Relaxed structures from a DFT study of interstitial H in amorphous In-Ga-Sn oxide (In:Ga:Sn = 4:1:1)

They can include metastable forms and reference structures, such as a clean host or a free molecule. Learned potentials proposed many of the starting structures, and made any amorphous part.

A periodic cell (Ga10HIn40O95Sn10, charge -1), relaxed in r2SCAN:
156
Lattice="12.6577 0 0 0 12.6577 0 0 0 12.6577" pbc="T T T"
O 5.422 1.881 0.079
O 2.694 3.735 0.097
O 2.696 1.119 0.588
Sn 1.074 2.39 0.642
O 0.999 7.161 0.634
Ga 3.025 11.976 0.563
In 7.11 0.717 0.833
O 1.439 10.989 0.814
O 11.184 11.035 0.834
O 12.243 1.07 0.977
O 12.592 4.069 1.012
O 6.666 6.535 1.003
O 10.023 7.962 0.967
O 4.116 8.724 0.98
O 9.15 0.134 1.222
Sn 4.001 2.721 1.258
Ga 11.81 7.408 1.254
In 7.076 4.341 1.389
In 1.982 8.934 1.361
In 9.181 10.604 1.391
O 9.954 2.739 1.536
O 4.965 4.462 1.608
In 4.611 6.618 1.645
O 7.439 9.371 1.554
O 4.062 11.447 1.947
In 8.267 7.441 2.008
Sn 12.555 12.001 1.96
O 12.587 8.939 2.085
O 7.333 2.428 2.184
In 5.455 9.733 2.319
O 2.045 2.988 2.413
In 1.226 5.094 2.424
O 8.661 5.279 2.407
O 6.611 12.153 2.423
In 10.678 4.319 2.558
O 11.84 6.093 2.556
O 2.836 6.343 2.798
O 4.526 1.744 2.946
In 9.724 1.209 2.952
O 1.462 12.597 3.119
Ga 4.917 12.452 3.263
O 2.586 9.287 3.408
O 5.174 7.844 3.464
O 9.165 10.476 3.519
O 11.354 12.614 3.568
Ga 12.476 8.809 3.861
In 2.46 1.715 4.043
In 6.553 2.228 4.094
O 8.125 7.473 4.12
O 11.003 2.536 4.153
O 5.412 10.733 4.186
O 6.308 4.325 4.3
O 0.483 4.716 4.345
O 10.82 8.108 4.26
In 2.325 11.09 4.337
O 8.304 0.844 4.436
In 7.458 11.42 4.363
In 3.056 7.597 4.524
O 0.212 10.454 4.498
H 5.899 0.537 4.566
O 10.127 4.971 4.601
O 3.646 0.078 4.745
In 8.113 5.39 4.669
Ga 9.29 9.064 4.76
In 11.768 6.208 4.898
O 0.832 7.646 4.958
Ga 11.829 0.962 5.117
O 2.99 3.376 5.249
In 6.259 7.917 5.319
In 4.594 4.564 5.465
O 0.893 1.637 5.578
O 7.626 9.542 5.572
Ga 10.362 3.348 5.734
O 4.396 6.594 5.822
O 8.523 3.439 6.073
In 1.058 3.788 6.137
Ga 11.986 10.583 6.059
O 10.237 10.007 6.243
In 5.075 0.275 6.436
O 6.299 2.082 6.378
O 2.39 11.084 6.43
O 7.088 12.055 6.445
O 10.466 1.472 6.453
O 7.248 6.181 6.517
In 8.28 1.209 6.563
O 12.202 12.286 6.55
O 11.639 4.224 6.702
O 11.426 7.169 6.824
O 2.687 8.352 6.869
O 1.297 5.84 6.995
Sn 0.773 7.78 7.118
O 5.398 8.821 7.101
In 1.57 0.192 7.34
In 7.05 4.052 7.508
O 4.973 4.278 7.485
O 12.53 9.529 7.511
O 3.52 1.073 7.561
In 6.943 10.281 7.594
Sn 3.49 9.975 7.79
O 4.949 11.38 8.035
In 10.928 5.651 8.133
In 4.484 6.999 8.111
O 8.468 8.872 8.118
Sn 10.488 9.211 8.127
O 1.743 3.481 8.165
In 10.909 0.279 8.313
O 8.864 0.773 8.534
In 3.682 2.916 8.545
O 8.974 5.114 8.495
In 7.972 6.964 8.548
O 0.149 1.027 8.674
Sn 1.35 5.308 8.951
O 2.355 11.225 9.032
O 10.709 10.945 9.099
O 3.285 5.698 9.238
O 0.811 7.337 9.172
O 6.143 6.481 9.331
O 10.466 7.608 9.315
O 7.323 3.258 9.41
O 3.921 8.749 9.351
O 12.127 4.761 9.476
O 7.503 10.987 9.538
In 4.096 12.466 9.788
O 5.949 0.859 9.941
O 2.736 1.337 10.093
Sn 7.968 0.184 10.263
Ga 0.935 1.154 10.322
O 4.517 3.508 10.361
In 8.703 4.379 10.527
O 10.033 0.229 10.91
O 8.493 6.525 10.892
In 1.497 10.604 10.863
Sn 6.166 2.638 10.981
O 1.366 5.534 11.077
O 12.259 9.274 11.124
O 0.285 12.219 11.083
Sn 0.665 7.502 11.236
Ga 7.468 10.151 11.221
In 3.421 5.01 11.283
In 11.082 11.091 11.291
O 0.365 2.518 11.412
In 10.009 7.884 11.409
O 6.333 8.76 11.351
In 4.258 8.873 11.442
O 10.272 3.537 11.471
In 6.48 6.576 11.487
O 7.945 1.749 11.649
In 12.117 4.481 11.569
O 2.177 8.799 11.623
O 3.599 11.235 11.563
O 9.261 9.838 11.699
O 6.964 4.37 11.895
O 11.58 6.582 11.931
O 4.421 6.631 12.029
O 7.258 11.812 11.985
In 10.206 1.631 12.464

A periodic cell (Ga10HIn40O95Sn10, charge -1), relaxed in HSE06:
156
Lattice="12.6577 0 0 0 12.6577 0 0 0 12.6577" pbc="T T T"
O 5.444 1.913 0.085
O 2.74 3.715 0.078
O 2.71 1.116 0.583
Sn 1.106 2.4 0.614
O 0.971 7.211 0.599
Ga 3.017 11.97 0.553
In 7.119 0.746 0.836
O 12.277 1.083 0.947
O 1.437 10.993 0.855
O 11.173 11.049 0.855
O 12.652 4.077 0.971
O 6.654 6.548 0.999
O 10.014 7.88 0.951
O 4.086 8.698 0.983
O 9.152 0.165 1.243
Sn 4.014 2.72 1.263
Ga 11.809 7.388 1.254
In 7.055 4.354 1.375
In 1.954 8.943 1.367
In 9.164 10.659 1.416
O 10.005 2.74 1.553
O 4.962 4.464 1.64
In 4.59 6.604 1.631
O 7.448 9.394 1.574
O 4.123 11.44 1.879
Sn 12.558 12.036 1.947
In 8.253 7.448 2.002
O 12.572 8.906 2.11
O 7.344 2.462 2.184
In 5.439 9.697 2.304
O 2.056 2.974 2.402
O 8.621 5.277 2.418
In 1.215 5.044 2.46
O 11.835 6.057 2.546
O 6.637 12.244 2.457
In 10.615 4.35 2.575
O 2.803 6.337 2.772
O 4.526 1.736 2.937
In 9.728 1.225 2.969
O 1.454 12.594 3.127
Ga 4.915 12.437 3.233
O 2.584 9.296 3.412
O 5.156 7.83 3.46
O 9.155 10.48 3.535
O 11.367 12.64 3.551
Ga 12.456 8.798 3.879
In 2.475 1.709 4.044
In 6.564 2.209 4.084
O 8.102 7.465 4.105
O 5.444 10.726 4.132
O 10.987 2.538 4.18
O 10.806 8.094 4.283
In 2.286 11.088 4.347
O 8.31 0.853 4.447
O 6.303 4.284 4.367
O 0.474 4.725 4.372
In 7.454 11.421 4.363
In 3.038 7.582 4.491
O 0.191 10.437 4.522
H 5.886 0.561 4.6
O 10.104 4.978 4.61
O 3.654 0.048 4.709
In 8.091 5.391 4.676
Ga 9.276 9.058 4.768
In 11.758 6.198 4.914
O 0.832 7.647 4.969
Ga 11.832 0.97 5.116
O 2.974 3.401 5.214
In 6.241 7.92 5.311
In 4.575 4.575 5.486
O 0.895 1.641 5.57
O 7.617 9.52 5.576
Ga 10.354 3.346 5.754
O 4.364 6.603 5.813
O 8.528 3.433 6.099
In 1.058 3.789 6.147
Ga 11.972 10.576 6.082
O 10.229 9.988 6.264
In 5.08 0.278 6.43
O 6.341 2.043 6.43
O 2.39 11.097 6.426
O 7.092 12.028 6.438
O 10.463 1.455 6.464
O 7.224 6.183 6.503
O 12.205 12.284 6.542
In 8.291 1.177 6.573
O 11.634 4.215 6.711
O 11.445 7.137 6.825
O 2.673 8.368 6.912
O 1.298 5.844 7.003
Sn 0.768 7.775 7.123
O 5.384 8.844 7.086
In 1.575 0.2 7.331
O 3.502 1.102 7.48
In 7.032 3.98 7.496
O 4.973 4.222 7.475
O 12.505 9.508 7.517
In 6.943 10.273 7.599
Sn 3.484 9.997 7.785
O 4.936 11.403 8.03
In 10.937 5.649 8.145
In 4.463 7.06 8.127
O 8.457 8.861 8.138
O 1.761 3.504 8.164
Sn 10.471 9.225 8.153
In 10.919 0.274 8.299
In 3.674 2.888 8.542
O 8.987 5.136 8.505
In 7.941 6.942 8.492
O 8.876 0.75 8.552
O 0.155 1.001 8.673
Sn 1.369 5.324 8.949
O 2.36 11.229 9.017
O 10.706 10.958 9.102
O 3.299 5.721 9.227
O 0.822 7.34 9.171
O 6.13 6.544 9.328
O 10.483 7.627 9.317
O 7.33 3.277 9.421
O 3.947 8.799 9.354
O 12.155 4.775 9.47
O 7.486 10.988 9.552
In 4.116 12.444 9.809
O 5.96 0.848 9.977
O 2.748 1.306 10.037
Sn 7.983 0.175 10.282
Ga 0.947 1.136 10.316
O 4.52 3.493 10.344
In 8.707 4.393 10.528
In 1.495 10.588 10.815
O 8.482 6.515 10.896
O 10.029 0.217 10.956
Sn 6.173 2.642 10.976
O 1.39 5.548 11.066
O 12.294 9.305 11.097
O 0.305 12.205 11.082
Sn 0.662 7.514 11.221
Ga 7.481 10.148 11.233
In 3.433 5.002 11.261
In 11.091 11.087 11.307
O 0.411 2.524 11.387
In 9.994 7.855 11.405
O 6.319 8.779 11.395
In 4.249 8.862 11.447
O 10.282 3.548 11.464
In 6.482 6.597 11.479
O 7.948 1.751 11.645
In 12.14 4.48 11.553
O 2.181 8.805 11.598
O 3.581 11.237 11.551
O 9.274 9.811 11.691
O 6.962 4.374 11.891
O 11.59 6.582 11.886
O 4.431 6.612 12.02
O 7.303 11.811 12.006
In 10.197 1.651 12.467

A periodic cell (Ga10HIn40O95Sn10, charge -1), relaxed in r2SCAN:
156
Lattice="12.6577 0 0 0 12.6577 0 0 0 12.6577" pbc="T T T"
O 5.401 1.846 0.072
O 2.669 3.714 0.095
Ga 3.087 11.982 0.441
O 2.688 1.107 0.596
O 1.013 7.174 0.628
Sn 1.058 2.401 0.66
O 1.508 11.018 0.808
O 11.245 11.074 0.843
In 7.076 0.687 0.854
O 4.099 8.657 0.891
O 12.268 1.07 1.004
O 12.588 4.088 1.034
O 6.627 6.563 1.015
O 10.024 8.118 1.042
Sn 3.982 2.696 1.24
O 9.086 0.062 1.271
Ga 11.8 7.417 1.27
In 1.967 8.953 1.308
In 7.063 4.399 1.367
In 9.293 10.499 1.391
O 4.941 4.443 1.541
O 7.405 9.424 1.518
O 10.04 2.703 1.573
In 4.556 6.567 1.569
O 4.389 11.499 1.618
O 7.409 2.494 2.048
In 8.247 7.473 1.991
Sn 12.622 12.023 1.972
O 12.594 8.932 2.107
In 5.405 9.596 2.242
O 2.036 2.992 2.429
In 1.204 5.117 2.442
O 8.691 5.32 2.354
In 10.689 4.325 2.606
O 11.833 6.111 2.574
O 6.588 0.067 2.841
O 2.827 6.354 2.764
In 9.777 1.169 2.953
O 4.476 1.735 2.958
O 1.558 12.595 3.127
Ga 4.801 12.4 3.155
O 2.703 9.395 3.25
O 5.195 7.759 3.441
O 9.167 10.427 3.516
O 11.43 0 3.585
In 6.57 2.119 3.875
Ga 12.47 8.75 3.882
O 5.473 10.731 4.019
In 2.482 1.729 4.075
O 8.105 7.494 4.106
O 10.96 2.575 4.222
O 6.317 4.286 4.162
O 10.831 8.051 4.329
O 0.462 4.748 4.365
In 3.152 7.664 4.424
In 2.232 11.042 4.374
In 7.511 11.417 4.385
O 8.409 0.812 4.492
O 0.152 10.442 4.453
O 10.077 4.981 4.638
In 8.074 5.378 4.558
O 3.745 12.652 4.704
Ga 9.281 9.035 4.79
O 0.968 7.715 4.968
In 11.773 6.197 5.057
H 4.58 9.94 5.148
Ga 11.787 1.042 5.165
O 3.011 3.392 5.266
In 6.216 7.867 5.361
In 4.699 4.493 5.468
O 0.89 1.68 5.6
O 7.573 9.54 5.573
O 4.075 9.285 5.725
Ga 10.306 3.402 5.828
O 6.092 1.825 5.879
O 4.324 6.544 5.911
Ga 11.951 10.635 6.029
In 1.085 3.854 6.137
O 8.442 3.394 6.226
O 10.22 10.011 6.227
In 4.987 0.125 6.448
O 7.246 6.073 6.403
O 2.163 11.225 6.413
O 7.014 12.022 6.443
In 8.172 1.254 6.549
O 10.448 1.578 6.536
O 12.1 12.343 6.538
O 11.6 4.406 6.697
O 11.563 7.303 6.909
O 1.341 5.908 7.021
Sn 0.977 7.938 7.185
In 1.464 0.299 7.366
O 5.088 4.093 7.466
O 6.056 8.279 7.473
O 12.524 9.658 7.524
O 3.518 1.013 7.617
In 6.951 10.25 7.636
In 7.155 4.259 7.689
Sn 3.172 9.884 7.669
O 4.824 11.148 7.919
O 1.712 3.468 8.149
Sn 10.592 9.242 8.148
In 10.926 5.837 8.226
In 4.577 6.83 8.185
O 8.604 8.971 8.194
In 10.831 0.306 8.318
In 7.758 7.155 8.306
O 8.758 0.695 8.49
O 8.936 5.361 8.55
In 3.659 2.905 8.56
O 0.065 1.071 8.714
Sn 1.306 5.305 8.953
O 2.276 11.222 9.005
O 10.711 10.991 9.14
O 3.283 5.553 9.209
O 0.811 7.332 9.227
O 3.866 8.614 9.185
O 6.257 6.164 9.351
O 10.595 7.691 9.416
O 7.443 3.223 9.458
O 12.079 4.769 9.494
O 7.405 10.974 9.589
In 4.046 12.433 9.671
O 5.914 0.864 9.882
O 2.697 1.324 10.082
Sn 7.905 0.168 10.259
Ga 0.898 1.176 10.344
O 4.527 3.47 10.365
In 8.708 4.514 10.561
In 1.451 10.613 10.842
O 9.978 0.259 10.909
Sn 6.185 2.631 10.982
O 1.35 5.52 11.08
O 0.274 12.245 11.115
O 8.549 6.542 11.181
O 12.248 9.304 11.191
In 3.4 4.956 11.275
Sn 0.638 7.501 11.255
O 6.3 8.727 11.252
In 4.223 8.823 11.32
Ga 7.412 10.155 11.289
In 11.072 11.147 11.302
O 0.342 2.541 11.432
In 10.02 7.964 11.439
O 3.585 11.207 11.447
O 10.234 3.573 11.499
In 6.498 6.559 11.487
In 12.09 4.495 11.598
O 2.168 8.805 11.568
O 7.912 1.705 11.677
O 9.226 9.908 11.751
O 6.945 4.367 11.891
O 4.419 6.598 11.943
O 11.553 6.611 12.016
O 7.135 11.82 12.011
In 10.106 1.668 12.454

A periodic cell (Ga10HIn40O95Sn10, charge -1), relaxed in HSE06:
156
Lattice="12.6577 0 0 0 12.6577 0 0 0 12.6577" pbc="T T T"
O 5.422 1.874 0.081
O 2.715 3.699 0.075
Ga 3.078 11.981 0.44
O 2.706 1.111 0.599
Sn 1.091 2.416 0.632
O 0.998 7.218 0.601
O 1.503 11.028 0.846
In 7.081 0.7 0.855
O 4.078 8.648 0.904
O 11.244 11.091 0.857
O 12.309 1.088 0.978
O 12.643 4.095 0.996
O 6.612 6.567 1.023
O 10.022 8.08 1.037
Sn 3.995 2.699 1.246
O 9.076 0.069 1.288
Ga 11.803 7.395 1.269
In 1.946 8.966 1.322
In 7.043 4.401 1.359
In 9.294 10.517 1.399
O 7.414 9.425 1.527
O 10.067 2.693 1.579
O 4.939 4.446 1.579
In 4.539 6.563 1.574
O 4.378 11.485 1.615
In 8.24 7.471 1.98
Sn 12.627 12.062 1.957
O 7.407 2.507 2.057
O 12.582 8.894 2.131
In 5.41 9.586 2.227
O 2.048 2.993 2.419
O 8.661 5.312 2.357
In 1.194 5.084 2.477
In 10.638 4.33 2.62
O 11.82 6.065 2.552
O 6.581 0.076 2.833
O 2.803 6.351 2.759
In 9.774 1.168 2.96
O 4.472 1.731 2.954
Ga 4.802 12.385 3.145
O 1.541 12.607 3.144
O 2.667 9.392 3.266
O 5.176 7.763 3.442
O 9.158 10.422 3.515
O 11.441 0.025 3.564
In 6.559 2.112 3.87
Ga 12.465 8.734 3.901
O 5.489 10.72 3.993
In 2.49 1.734 4.069
O 8.085 7.487 4.089
O 10.938 2.58 4.229
O 6.318 4.266 4.216
O 10.825 8.03 4.349
O 0.453 4.762 4.394
In 3.142 7.664 4.42
In 2.199 11.047 4.368
In 7.505 11.409 4.38
O 8.411 0.79 4.489
In 8.053 5.391 4.55
O 0.133 10.426 4.468
O 10.046 4.975 4.648
O 3.746 12.637 4.687
Ga 9.28 9.032 4.789
O 0.968 7.715 4.989
In 11.749 6.179 5.084
H 4.561 9.931 5.145
Ga 11.793 1.048 5.155
O 3.004 3.409 5.247
In 6.206 7.879 5.348
In 4.691 4.498 5.494
O 0.892 1.692 5.594
O 7.577 9.528 5.564
O 4.069 9.281 5.72
Ga 10.294 3.39 5.841
O 6.105 1.768 5.856
O 4.33 6.545 5.914
Ga 11.946 10.627 6.043
In 1.091 3.862 6.149
O 10.222 9.994 6.238
O 8.445 3.356 6.274
In 4.978 0.106 6.432
O 7.255 6.064 6.409
O 2.162 11.23 6.402
O 7.011 11.996 6.441
In 8.168 1.226 6.543
O 10.451 1.557 6.526
O 12.107 12.341 6.523
O 11.584 4.401 6.702
O 11.572 7.279 6.919
O 1.342 5.916 7.033
Sn 0.968 7.936 7.187
In 1.471 0.302 7.348
O 6.062 8.287 7.45
O 5.114 4.032 7.459
O 12.504 9.64 7.532
O 3.514 1.015 7.583
In 6.953 10.246 7.639
In 7.168 4.251 7.693
Sn 3.157 9.886 7.659
O 4.81 11.153 7.91
O 1.743 3.498 8.148
In 10.932 5.837 8.243
In 4.584 6.878 8.2
O 8.598 8.967 8.192
Sn 10.579 9.259 8.167
In 10.839 0.304 8.291
In 7.758 7.152 8.271
O 8.766 0.692 8.496
In 3.666 2.88 8.556
O 8.942 5.38 8.57
O 0.073 1.047 8.703
Sn 1.333 5.328 8.955
O 2.281 11.216 8.99
O 10.706 11.008 9.139
O 3.303 5.588 9.205
O 0.819 7.342 9.229
O 3.885 8.646 9.184
O 6.261 6.219 9.358
O 10.584 7.709 9.419
O 7.44 3.253 9.476
O 12.112 4.791 9.49
O 7.406 10.978 9.593
In 4.05 12.419 9.665
O 5.92 0.861 9.902
O 2.704 1.303 10.045
Sn 7.911 0.168 10.263
Ga 0.905 1.166 10.332
O 4.528 3.463 10.352
In 8.703 4.526 10.577
In 1.453 10.608 10.806
O 9.963 0.249 10.948
Sn 6.184 2.635 10.979
O 1.374 5.538 11.071
O 0.286 12.235 11.104
O 8.547 6.532 11.224
Sn 0.641 7.517 11.247
O 12.267 9.326 11.169
In 3.413 4.958 11.259
O 6.286 8.748 11.29
In 4.215 8.811 11.329
Ga 7.42 10.162 11.293
In 11.081 11.152 11.31
O 0.385 2.551 11.407
In 10.016 7.95 11.446
O 3.566 11.224 11.442
O 10.247 3.587 11.488
In 6.5 6.579 11.493
In 12.115 4.495 11.584
O 2.172 8.818 11.55
O 7.91 1.711 11.67
O 9.233 9.895 11.756
O 6.934 4.37 11.895
O 4.427 6.59 11.948
O 11.567 6.615 11.988
O 7.157 11.831 12.012
In 10.077 1.694 12.446

A periodic cell (Ga10In40O95Sn10), relaxed in r2SCAN:
155
Lattice="12.6577 0 0 0 12.6577 0 0 0 12.6577" pbc="T T T"
O 5.407 1.848 0.05
O 2.676 3.713 0.07
Ga 3.126 11.988 0.513
O 2.702 1.105 0.606
O 1.017 7.19 0.625
Sn 1.068 2.402 0.66
In 7.109 0.7 0.837
O 1.557 10.976 0.82
O 11.286 11.062 0.833
O 12.587 4.093 1.031
O 6.615 6.587 1.024
O 10.069 8.14 1.03
O 4.112 8.675 0.972
O 12.309 1.064 1.064
Sn 3.996 2.7 1.228
O 9.118 0.046 1.25
Ga 11.838 7.442 1.265
In 7.049 4.426 1.357
In 2.017 8.904 1.413
In 9.333 10.497 1.396
O 10.057 2.657 1.563
O 4.927 4.457 1.555
In 4.558 6.575 1.594
O 7.439 9.433 1.567
O 4.377 11.46 1.704
In 8.281 7.473 1.949
O 7.408 2.514 1.995
Sn 0.012 11.992 1.972
O 12.643 8.953 2.143
O 8.723 5.332 2.28
In 5.444 9.596 2.329
O 2.058 2.998 2.417
In 1.217 5.104 2.434
In 10.697 4.327 2.492
O 11.842 6.12 2.564
O 6.62 0.064 2.813
O 2.8 6.394 2.759
In 9.87 1.107 2.939
O 4.5 1.73 2.946
O 1.61 12.548 3.138
Ga 4.847 12.394 3.201
O 2.744 9.318 3.44
O 5.177 7.776 3.504
O 9.233 10.451 3.524
O 11.486 12.56 3.604
In 6.629 2.102 3.835
Ga 12.479 8.755 3.909
In 2.519 1.727 4.053
O 6.371 4.272 4.128
O 8.146 7.465 4.068
O 5.516 10.743 4.085
O 11.047 2.486 4.211
O 0.474 4.709 4.344
O 10.834 8.047 4.298
In 2.31 11.051 4.437
In 7.546 11.413 4.367
O 8.452 0.811 4.456
O 10.093 4.879 4.543
In 8.114 5.357 4.516
In 3.104 7.543 4.533
O 0.26 10.392 4.55
O 3.771 0.023 4.733
Ga 9.341 9.053 4.782
In 11.729 6.14 4.962
O 0.876 7.607 4.971
Ga 11.849 0.975 5.165
O 3.032 3.388 5.256
In 6.331 7.845 5.285
In 4.758 4.432 5.447
O 0.946 1.64 5.603
O 7.673 9.53 5.57
O 6.133 1.818 5.839
Ga 10.348 3.324 5.771
O 4.4 6.488 5.855
In 1.089 3.815 6.115
Ga 12.038 10.606 6.101
O 8.496 3.371 6.215
O 10.309 9.986 6.268
O 7.288 6.082 6.376
O 7.051 12.024 6.428
In 5.023 0.147 6.463
In 8.213 1.232 6.519
O 10.485 1.501 6.514
O 2.341 11.21 6.5
O 12.209 12.312 6.581
O 11.591 4.362 6.665
O 2.764 8.413 6.84
O 11.452 7.227 6.86
O 1.335 5.838 6.995
Sn 0.818 7.769 7.101
O 5.927 8.399 7.312
In 1.522 0.336 7.391
O 5.155 4.029 7.433
O 12.646 9.548 7.532
In 7.007 10.273 7.616
O 3.564 1.021 7.671
In 7.202 4.228 7.66
Sn 3.248 10.05 7.925
O 4.907 11.211 7.982
O 1.729 3.448 8.136
In 4.439 6.99 8.11
In 10.876 5.753 8.197
O 8.598 8.938 8.204
Sn 10.604 9.205 8.165
In 10.858 0.305 8.331
In 7.669 7.166 8.251
O 8.781 0.714 8.479
In 3.695 2.952 8.545
O 8.883 5.392 8.568
O 0.085 1.082 8.725
Sn 1.327 5.282 8.945
O 10.774 10.964 9.114
O 2.259 11.308 9.134
O 3.303 5.568 9.161
O 0.901 7.342 9.159
O 6.143 6.327 9.328
O 3.902 8.736 9.31
O 10.657 7.66 9.413
O 7.456 3.257 9.468
O 12.096 4.778 9.476
O 7.467 10.99 9.57
In 4.07 12.542 9.788
O 5.941 0.904 9.88
O 2.69 1.389 10.13
Sn 7.924 0.196 10.242
Ga 0.892 1.19 10.362
O 4.542 3.499 10.36
In 8.699 4.553 10.587
O 10.005 0.27 10.871
Sn 6.2 2.664 10.985
In 1.462 10.65 11.01
O 1.367 5.543 11.059
O 8.536 6.574 11.206
Sn 0.666 7.524 11.226
O 12.27 9.309 11.187
O 0.264 12.275 11.16
In 3.423 4.989 11.264
O 6.314 8.777 11.316
Ga 7.445 10.183 11.273
In 11.077 11.149 11.294
In 10.04 7.964 11.428
In 4.249 8.891 11.421
O 0.295 2.539 11.453
O 10.234 3.619 11.514
In 6.477 6.61 11.47
O 3.634 11.238 11.51
In 12.103 4.516 11.588
O 2.191 8.808 11.6
O 7.94 1.731 11.666
O 9.252 9.915 11.741
O 6.921 4.41 11.881
O 4.407 6.633 11.974
O 11.584 6.621 11.989
O 7.148 11.85 11.981
In 10.113 1.686 12.417
